Relaxed structures: Ba3Se2Po

One point defect at a time was put into Ba3Se2Po: Ba vacancy (next to 6 Se); Se-on-Po antisite; H interstitial. The perfect cell has 24 atoms. In each cell the atoms and the lattice relaxed.

Ba3Se2Po (P-3m1), relaxed in r2SCAN:
{"group": "P-3m1", "cell": {"a": 4.818, "c": 11.869}, "sites": [["Ba", "1a", 0, 0, 0], ["Ba", "2d", "1/3", "2/3", 0.3156], ["Po", "1b", 0, 0, 0.5], ["Se", "2d", "1/3", "2/3", 0.8419]]}

Ba3Se2Po (P-3m1), relaxed in PBEsol:
{"group": "P-3m1", "cell": {"a": 4.742, "c": 11.69}, "sites": [["Ba", "1a", 0, 0, 0], ["Ba", "2d", "1/3", "2/3", 0.3153], ["Po", "1b", 0, 0, 0.5], ["Se", "2d", "1/3", "2/3", 0.842]]}

Ba3Se2Po (P-3m1), relaxed in r2SCAN+D4:
{"group": "P-3m1", "cell": {"a": 4.805, "c": 11.825}, "sites": [["Ba", "1a", 0, 0, 0], ["Ba", "2d", "1/3", "2/3", 0.3156], ["Po", "1b", 0, 0, 0.5], ["Se", "2d", "1/3", "2/3", 0.842]]}

A neutral Ba vacancy (next to 6 Se) in Ba3Se2Po (P-3m1), 24-atom cell, relaxed in r2SCAN:
{"group": "P-3m1", "cell": {"a": 9.533, "c": 12.138}, "sites": [["Ba", "2d", "1/3", "2/3", 0.6879], ["Ba", "3e", 0, 0.5, 0], ["Ba", "6i", 0.1627, 0.3255, 0.2988], ["Po", "1b", 0, 0, 0.5], ["Po", "3f", 0, 0.5, 0.5], ["Se", "2d", "1/3", "2/3", 0.1585], ["Se", "6i", 0.1748, 0.3496, 0.8355]]}

A neutral Ba vacancy (next to 6 Se) in Ba3Se2Po (P-3m1), 24-atom cell, relaxed in PBEsol:
{"group": "P-3m1", "cell": {"a": 9.368, "c": 11.973}, "sites": [["Ba", "2d", "1/3", "2/3", 0.6875], ["Ba", "3e", 0, 0.5, 0], ["Ba", "6i", 0.1629, 0.3259, 0.2996], ["Po", "1b", 0, 0, 0.5], ["Po", "3f", 0, 0.5, 0.5], ["Se", "2d", "1/3", "2/3", 0.1587], ["Se", "6i", 0.1747, 0.3494, 0.8356]]}

A neutral Se-on-Po antisite in Ba3Se2Po (P-3m1), 24-atom cell, relaxed in r2SCAN:
{"group": "P-3m1", "cell": {"a": 9.588, "c": 11.767}, "sites": [["Ba", "1a", 0, 0, 0], ["Ba", "2d", "1/3", "2/3", 0.6855], ["Ba", "3e", 0, 0.5, 0], ["Ba", "6i", 0.1617, 0.3233, 0.3221], ["Po", "3f", 0, 0.5, 0.5], ["Se", "1b", 0, 0, 0.5], ["Se", "2d", "1/3", "2/3", 0.1623], ["Se", "6i", 0.166, 0.332, 0.8407]]}

A neutral Se-on-Po antisite in Ba3Se2Po (P-3m1), 24-atom cell, relaxed in PBEsol:
{"group": "P-3m1", "cell": {"a": 9.439, "c": 11.59}, "sites": [["Ba", "1a", 0, 0, 0], ["Ba", "2d", "1/3", "2/3", 0.6858], ["Ba", "3e", 0, 0.5, 0], ["Ba", "6i", 0.1616, 0.3232, 0.3218], ["Po", "3f", 0, 0.5, 0.5], ["Se", "1b", 0, 0, 0.5], ["Se", "2d", "1/3", "2/3", 0.1631], ["Se", "6i", 0.1661, 0.3322, 0.8409]]}

A neutral Se-on-Po antisite in Ba3Se2Po (P-3m1), 24-atom cell, relaxed in r2SCAN+D4:
{"group": "P-3m1", "cell": {"a": 9.559, "c": 11.73}, "sites": [["Ba", "1a", 0, 0, 0], ["Ba", "2d", "1/3", "2/3", 0.6856], ["Ba", "3e", 0, 0.5, 0], ["Ba", "6i", 0.1616, 0.3232, 0.3221], ["Po", "3f", 0, 0.5, 0.5], ["Se", "1b", 0, 0, 0.5], ["Se", "2d", "1/3", "2/3", 0.1625], ["Se", "6i", 0.166, 0.3321, 0.8407]]}

A neutral H interstitial in Ba3Se2Po (P-3m1), 24-atom cell, spin-polarized, relaxed in r2SCAN:
{"group": "P3m1", "cell": {"a": 9.623, "c": 11.89}, "sites": [["Ba", "1a", 0, 0, 0.3236], ["Ba", "1b", "1/3", "2/3", 0.9982], ["Ba", "1c", "2/3", "1/3", 0.6903], ["Ba", "3d", 0.0027, 0.5014, 0.3142], ["Ba", "3d", 0.1627, 0.3254, 0.6827], ["Ba", "3d", 0.3331, 0.1666, 0.0019], ["H", "1a", 0, 0, 0.5688], ["Po", "1b", "1/3", "2/3", 0.5022], ["Po", "3d", 0.342, 0.171, 0.4993], ["Se", "1a", 0, 0, 0.8492], ["Se", "1c", "2/3", "1/3", 0.1595], ["Se", "3d", 0.0005, 0.5003, 0.8421], ["Se", "3d", 0.1663, 0.3327, 0.1597]]}

A neutral H interstitial in Ba3Se2Po (P-3m1), 24-atom cell, spin-polarized, relaxed in PBEsol:
{"group": "P3m1", "cell": {"a": 9.45, "c": 11.728}, "sites": [["Ba", "1a", 0, 0, 0.3255], ["Ba", "1b", "1/3", "2/3", 0.9985], ["Ba", "1c", "2/3", "1/3", 0.693], ["Ba", "3d", 0.0031, 0.5015, 0.3134], ["Ba", "3d", 0.1621, 0.3243, 0.6826], ["Ba", "3d", 0.333, 0.1665, 0.0019], ["H", "1a", 0, 0, 0.5639], ["Po", "1b", "1/3", "2/3", 0.502], ["Po", "3d", 0.3448, 0.1724, 0.5], ["Se", "1a", 0, 0, 0.8484], ["Se", "1c", "2/3", "1/3", 0.159], ["Se", "3d", 0.0014, 0.5007, 0.8424], ["Se", "3d", 0.1658, 0.3316, 0.16]]}

A neutral H interstitial in Ba3Se2Po (P-3m1), 24-atom cell, spin-polarized, relaxed in r2SCAN+D4:
{"group": "P3m1", "cell": {"a": 9.593, "c": 11.859}, "sites": [["Ba", "1a", 0, 0, 0.3217], ["Ba", "1b", "1/3", "2/3", 0.9985], ["Ba", "1c", "2/3", "1/3", 0.6896], ["Ba", "3d", 0.0026, 0.5013, 0.3144], ["Ba", "3d", 0.1631, 0.3263, 0.6833], ["Ba", "3d", 0.3334, 0.1667, 0.0018], ["H", "1a", 0, 0, 0.569], ["Po", "1b", "1/3", "2/3", 0.5023], ["Po", "3d", 0.3412, 0.1706, 0.4992], ["Se", "1a", 0, 0, 0.8495], ["Se", "1c", "2/3", "1/3", 0.1595], ["Se", "3d", 0.0005, 0.5002, 0.8422], ["Se", "3d", 0.1664, 0.3328, 0.1595]]}
